Relaxed surfaces of Pt3Au3Al4Zn2 (P-3m1)

Miller indices refer to the conventional cell with roughly a = 4.4 Å, c = 10.8 Å. A slab's termination, or an adsorbate's site, needn't be the most stable one. Unless it was free, the lattice is the bulk crystal's, which may come from another functional.

A (01-14) slab (20 Al, 15 Au, 15 Pt and 10 Zn atoms), relaxed in r2SCAN with the first 12 atoms held:
60
Lattice="4.3896 0 0 0 18.6769 0 0 0 23.3638" pbc="T T F"
Pt 2.195 9.433 11.525
Au 2.195 0.065 11.566
Al 0 4.719 11.588
Al 0 14.062 11.581
Pt 2.195 3.095 11.682
Zn 0 7.763 11.683
Au 2.195 12.433 11.682
Zn 0 17.104 11.68
Al 0 1.471 11.776
Au 2.195 6.125 11.797
Al 0 10.805 11.783
Pt 2.195 15.434 11.839
Zn 0 1.611 7.146
Au 2.195 12.536 7.082
Au 2.195 6.209 7.193
Al 0 7.841 7.24
Zn 0 10.906 7.16
Al 0 17.11 7.211
Au 2.195 18.656 7.162
Al 0 14.022 7.285
Pt 2.195 3.197 7.441
Al 0 4.608 7.352
Pt 2.195 15.665 7.398
Pt 2.195 9.202 7.471
Al 2.195 1.521 9.308
Al 2.195 11.003 9.27
Zn 2.195 13.959 9.41
Zn 2.195 4.719 9.502
Pt 0 6.339 9.481
Al 2.195 7.735 9.509
Au 0 9.398 9.504
Au 0 15.593 9.467
Al 2.195 17.124 9.452
Pt 0 18.657 9.538
Au 0 2.995 9.591
Pt 0 12.36 9.679
Pt 0 12.507 13.685
Au 0 3.195 13.772
Pt 0 6.21 13.826
Zn 2.195 1.471 13.861
Al 2.195 7.742 13.912
Au 0 9.273 13.897
Au 0 15.469 13.86
Al 2.195 17.132 13.855
Pt 0 18.528 13.883
Zn 2.195 10.908 13.953
Al 2.195 4.669 14.056
Al 2.195 13.864 14.094
Pt 2.195 2.993 15.923
Pt 2.195 15.665 15.893
Al 0 1.582 16.012
Pt 2.195 9.202 15.966
Al 0 10.844 16.079
Al 0 17.026 16.124
Zn 0 4.579 16.218
Au 2.195 6.211 16.202
Al 0 7.757 16.153
Zn 0 13.961 16.204
Au 2.195 18.658 16.171
Au 2.195 12.331 16.282

A (11-20) slab (20 Al, 15 Au, 15 Pt and 10 Zn atoms), relaxed in r2SCAN:
60
Lattice="7.6029 0 0 0 10.8448 0 0 0 22.9991" pbc="T T F"
Au 5.012 1.783 6.982
Zn 0.029 2.696 6.984
Au 0 5.422 7.001
Zn 7.574 8.149 6.984
Au 2.591 9.062 6.982
Al 2.489 0.95 7.093
Al 5.055 4.516 7.132
Al 2.548 6.328 7.132
Al 5.114 9.895 7.093
Pt 0 0 7.284
Pt 2.582 3.655 7.28
Pt 5.021 7.189 7.28
Al 6.291 0.975 9.195
Al 1.225 4.501 9.224
Al 6.378 6.344 9.224
Al 1.312 9.87 9.195
Au 1.26 1.772 9.318
Zn 3.834 2.677 9.339
Zn 3.769 8.168 9.339
Au 6.343 9.072 9.318
Pt 6.342 3.686 9.38
Au 3.801 5.422 9.368
Pt 1.261 7.159 9.38
Pt 3.801 0 9.451
Pt 0 0 11.5
Al 2.537 1.054 11.5
Au 5.177 1.659 11.5
Zn 0.038 2.696 11.5
Pt 2.454 3.838 11.5
Al 5.048 4.37 11.5
Au 0 5.422 11.5
Al 2.555 6.475 11.5
Pt 5.149 7.007 11.5
Zn 7.565 8.149 11.5
Au 2.426 9.186 11.5
Al 5.066 9.79 11.5
Pt 3.801 0 13.548
Pt 6.342 3.686 13.619
Au 3.801 5.422 13.631
Pt 1.261 7.159 13.619
Au 1.26 1.772 13.681
Zn 3.834 2.677 13.66
Zn 3.769 8.168 13.66
Au 6.343 9.072 13.681
Al 6.291 0.975 13.804
Al 1.225 4.501 13.775
Al 6.378 6.344 13.775
Al 1.312 9.87 13.804
Pt 0 0 15.715
Pt 2.582 3.655 15.719
Pt 5.021 7.189 15.719
Al 2.489 0.95 15.906
Al 5.055 4.516 15.867
Al 2.548 6.328 15.867
Al 5.114 9.895 15.906
Au 5.012 1.783 16.017
Zn 0.029 2.696 16.015
Au 0 5.422 15.998
Zn 7.574 8.149 16.015
Au 2.591 9.062 16.017

A (0001) slab (8 Al, 6 Au, 6 Pt and 4 Zn atoms), relaxed in r2SCAN with the first 10 atoms held:
24
Lattice="4.3896 0 0 0 7.6029 0 0 0 25.0648" pbc="T T F"
Al 0 2.534 10.839
Al 2.195 6.336 10.839
Au 2.195 1.267 11.485
Au 0 5.069 11.485
Zn 0 0 12.529
Zn 2.195 3.801 12.529
Pt 0 2.534 13.627
Pt 2.195 6.336 13.627
Al 2.195 1.267 14.214
Al 0 5.069 14.214
Zn 0 0.046 7.411
Au 2.195 6.398 8.113
Au 0 2.552 8.211
Al 2.195 1.341 8.657
Al 0 5.091 8.777
Pt 2.195 3.853 9.73
Pt 0 7.572 10.053
Au 2.195 3.83 15.072
Au 0 7.515 15.387
Al 0 2.441 16.521
Al 2.195 6.327 16.517
Pt 2.195 1.277 16.693
Pt 0 4.939 16.766
Zn 2.195 3.769 17.681

A (01-13) slab (32 Al, 24 Au, 24 Pt and 16 Zn atoms), relaxed in r2SCAN with the first 38 atoms held:
96
Lattice="8.7791 0 0 -2.1948 15.7375 0 0 0 24.6984" pbc="T T F"
Zn 0 7.377 10.386
Zn 4.39 7.377 10.386
Pt 2.195 9.052 10.463
Pt 6.584 9.052 10.463
Al 0 10.374 10.911
Al 4.39 10.374 10.911
Au 2.195 12.001 11.039
Au 6.584 12.001 11.039
Al 0 13.628 11.168
Al 4.39 13.628 11.168
Pt 2.195 14.95 11.616
Pt 6.584 14.95 11.616
Zn 2.195 0.888 11.693
Zn 6.584 0.888 11.693
Au 0 2.525 11.81
Au 4.39 2.525 11.81
Al 2.195 3.889 12.215
Al 6.584 3.889 12.215
Pt 0 5.51 12.349
Pt 4.39 5.51 12.349
Al 2.195 7.13 12.484
Al 6.584 7.13 12.484
Au 0 8.494 12.889
Au 4.39 8.494 12.889
Zn 2.195 10.131 13.005
Zn 6.584 10.131 13.005
Pt 0 11.807 13.082
Pt 4.39 11.807 13.082
Al 2.195 13.129 13.531
Al 6.584 13.129 13.531
Au 0 14.756 13.659
Au 4.39 14.756 13.659
Al 0 0.645 13.787
Al 4.39 0.645 13.787
Pt 2.195 1.967 14.236
Pt 6.584 1.967 14.236
Zn 0 3.643 14.313
Zn 4.39 3.643 14.313
Au -0.028 3.373 7.241
Pt 8.693 0.425 7.488
Al 2.029 1.686 7.579
Al 6.623 1.732 7.614
Zn 2.259 4.739 7.622
Au 4.341 2.886 7.737
Zn 6.461 4.722 7.656
Pt -0.023 6.201 8.084
Pt 4.369 6.234 8.138
Al 2.169 7.586 8.227
Al 6.572 7.609 8.196
Au -0.008 9.195 8.308
Au 4.38 9.227 8.333
Au 0.107 14.933 8.375
Al 6.58 10.805 8.546
Zn 6.504 13.687 8.485
Al 2.181 10.798 8.56
Zn 2.198 13.55 8.744
Au 4.205 15.153 8.893
Pt -0.031 12.082 9.036
Pt 4.405 12.094 9.043
Al 4.164 0.788 9.427
Al 0 4.212 9.674
Al 0.064 0.969 9.768
Pt 2.208 2.758 9.889
Pt 6.592 2.866 9.899
Al 4.389 4.38 9.874
Au 2.139 5.708 10.266
Au 6.624 5.784 10.264
Au 6.545 5.235 14.435
Au 2.251 5.312 14.432
Al 0.001 6.639 14.825
Pt 6.577 8.153 14.799
Pt 2.182 8.261 14.809
Al 4.325 10.051 14.93
Al 4.39 6.807 15.024
Al 0.225 10.231 15.272
Pt 2.226 14.675 15.662
Pt 6.569 14.663 15.656
Au 6.769 11.604 15.806
Zn -0.004 13.206 15.955
Al 2.209 0.221 16.138
Al 6.588 0.214 16.152
Zn 4.47 13.07 16.213
Au 2.088 11.823 16.323
Au 0.01 1.792 16.365
Au 4.398 1.824 16.39
Al 2.221 3.434 16.472
Al 6.596 3.41 16.503
Pt 0.021 4.785 16.561
Pt 4.412 4.818 16.614
Zn 6.708 6.297 17.042
Au 0.049 8.133 16.962
Zn 2.131 6.28 17.076
Al 2.36 9.333 17.119
Al 6.546 9.287 17.085
Pt 4.476 10.594 17.21
Au 4.418 7.646 17.457

A (01-12) slab (32 Al, 24 Au, 24 Pt and 16 Zn atoms), relaxed in r2SCAN with the first 36 atoms held:
96
Lattice="8.7791 0 0 0 13.2444 0 0 0 26.6709" pbc="T T F"
Au 0 2.819 11.342
Au 4.39 2.819 11.342
Pt 2.195 9.399 11.371
Pt 6.584 9.399 11.371
Zn 2.195 4.401 11.78
Zn 6.584 4.401 11.78
Zn 0 11.026 11.778
Zn 4.39 11.026 11.778
Pt 0 6.028 12.187
Pt 4.39 6.028 12.187
Au 2.195 12.608 12.216
Au 6.584 12.608 12.216
Al 0 0.62 12.883
Al 4.39 0.62 12.883
Al 2.195 7.235 12.888
Al 6.584 7.235 12.888
Pt 2.195 2.182 13.335
Pt 6.584 2.182 13.335
Au 0 8.804 13.335
Au 4.39 8.804 13.335
Al 0 3.744 13.788
Al 4.39 3.744 13.788
Al 2.195 10.374 13.783
Al 6.584 10.374 13.783
Au 2.195 5.001 14.454
Au 6.584 5.001 14.454
Pt 0 11.581 14.484
Pt 4.39 11.581 14.484
Zn 0 6.583 14.893
Zn 4.39 6.583 14.893
Zn 2.195 13.208 14.891
Zn 6.584 13.208 14.891
Au 0 1.546 15.329
Au 4.39 1.546 15.329
Pt 2.195 8.21 15.3
Pt 6.584 8.21 15.3
Au 0.025 4.284 7.501
Pt 6.604 11.143 7.536
Al 2.243 5.614 7.821
Al 6.588 5.68 7.817
Zn 2.223 8.231 7.771
Zn 6.604 8.499 7.755
Au 0.187 9.773 7.945
Au 4.269 9.735 7.988
Al 4.503 12.324 7.97
Al 8.709 12.334 7.96
Au 6.573 0.752 8.143
Pt 4.424 6.89 8.257
Pt 8.759 7 8.311
Au 2.227 0.005 8.506
Zn 0.194 1.933 8.508
Zn 4.302 2.101 8.622
Pt 6.582 3.495 9.201
Al 2.22 10.705 9.173
Pt 2.224 3.544 9.289
Al 4.444 4.855 9.61
Al 8.725 5.032 9.903
Al 6.621 11.479 9.89
Au 2.212 6.688 10.302
Au 6.557 6.77 10.283
Pt 4.484 0.017 10.373
Pt 8.686 0.014 10.363
Al 0.013 8.387 10.432
Al 4.37 8.387 10.395
Al 2.192 1.425 10.701
Al 6.592 1.45 10.675
Al 2.203 2.915 15.996
Al 6.582 2.94 15.97
Al 4.403 9.222 16.239
Pt 0.095 4.348 16.298
Pt 4.296 4.35 16.308
Al 8.759 9.222 16.276
Au 2.168 10.839 16.388
Au 6.602 10.921 16.369
Al 2.231 6.13 16.78
Al 4.335 12.577 16.767
Al 0.055 12.754 17.061
Pt 6.614 0.82 17.382
Pt 2.193 0.869 17.47
Al 6.609 6.903 17.498
Zn 8.691 2.264 18.049
Zn 4.584 2.432 18.163
Au 6.616 4.359 18.165
Pt 4.369 10.608 18.36
Pt 0.034 10.719 18.414
Au 2.183 3.613 18.528
Al 0.114 5.285 18.701
Al 4.32 5.275 18.711
Au 4.576 7.836 18.726
Au 8.659 7.874 18.683
Zn 2.215 9.11 18.916
Zn 6.612 9.378 18.9
Al 2.198 11.929 18.854
Al 6.633 11.995 18.85
Pt 2.215 6.466 19.135
Au 4.414 0.08 19.17

A (11-21) slab (20 Al, 15 Au, 15 Pt and 10 Zn atoms), relaxed in r2SCAN with the first 24 atoms held:
60
Lattice="7.6029 0 0 3.8015 11.0646 0 0 0 24.7688" pbc="T T F"
Pt 2.534 2.862 10.347
Al 5.069 3.436 10.463
Au 7.603 4.444 10.667
Al 2.534 5.451 10.871
Pt 5.069 6.026 10.987
Zn 7.603 7.103 11.205
Au 10.137 8.126 11.412
Al 5.069 8.759 11.541
Pt 7.603 9.759 11.743
Al 10.137 10.758 11.945
Au 1.267 0.326 12.073
Zn 3.801 1.349 12.28
Pt 6.336 2.426 12.498
Al 1.267 3.001 12.614
Au 3.801 4.009 12.818
Al 6.336 5.016 13.022
Pt 8.87 5.591 13.139
Zn 3.801 6.668 13.356
Au 6.336 7.691 13.563
Al 8.87 8.324 13.692
Pt 3.801 9.323 13.894
Al 6.336 10.322 14.096
Au 8.87 10.956 14.224
Zn 7.603 0.914 14.431
Al 6.133 0.836 7.428
Au 10.061 9.397 7.456
Al 5.026 9.969 7.525
Au 1.188 1.539 7.675
Pt 7.456 10.778 7.696
Au 6.63 8.03 7.778
Zn 3.817 2.324 7.882
Pt 6.379 3.185 8.317
Al 8.847 4.106 8.316
Au 3.778 4.9 8.499
Al 6.342 5.735 8.662
Zn 3.988 7.559 8.799
Pt 8.972 6.63 8.971
Al 8.371 9.1 9.388
Al 2.488 0.184 9.788
Pt 3.965 10.112 9.826
Au 5.168 0.77 9.965
Zn 7.642 1.754 10.123
Pt 2.529 1.976 14.524
Al 5.039 2.639 14.804
Au 7.579 3.605 14.844
Al 2.587 4.655 15.11
Pt 5.213 5.383 15.324
Al 4.872 7.932 15.874
Pt 7.525 8.947 15.856
Al 10.097 9.822 16.264
Zn 7.369 6.439 16.45
Au 5.068 10.558 16.493
Pt 6.307 1.345 16.588
Au 9.859 7.356 16.633
Zn 3.822 0.303 16.791
Al 1.223 2.082 16.881
Au 3.831 2.877 17.178
Al 6.386 3.86 17.187
Pt 8.935 4.544 17.209
Zn 3.743 5.456 17.453
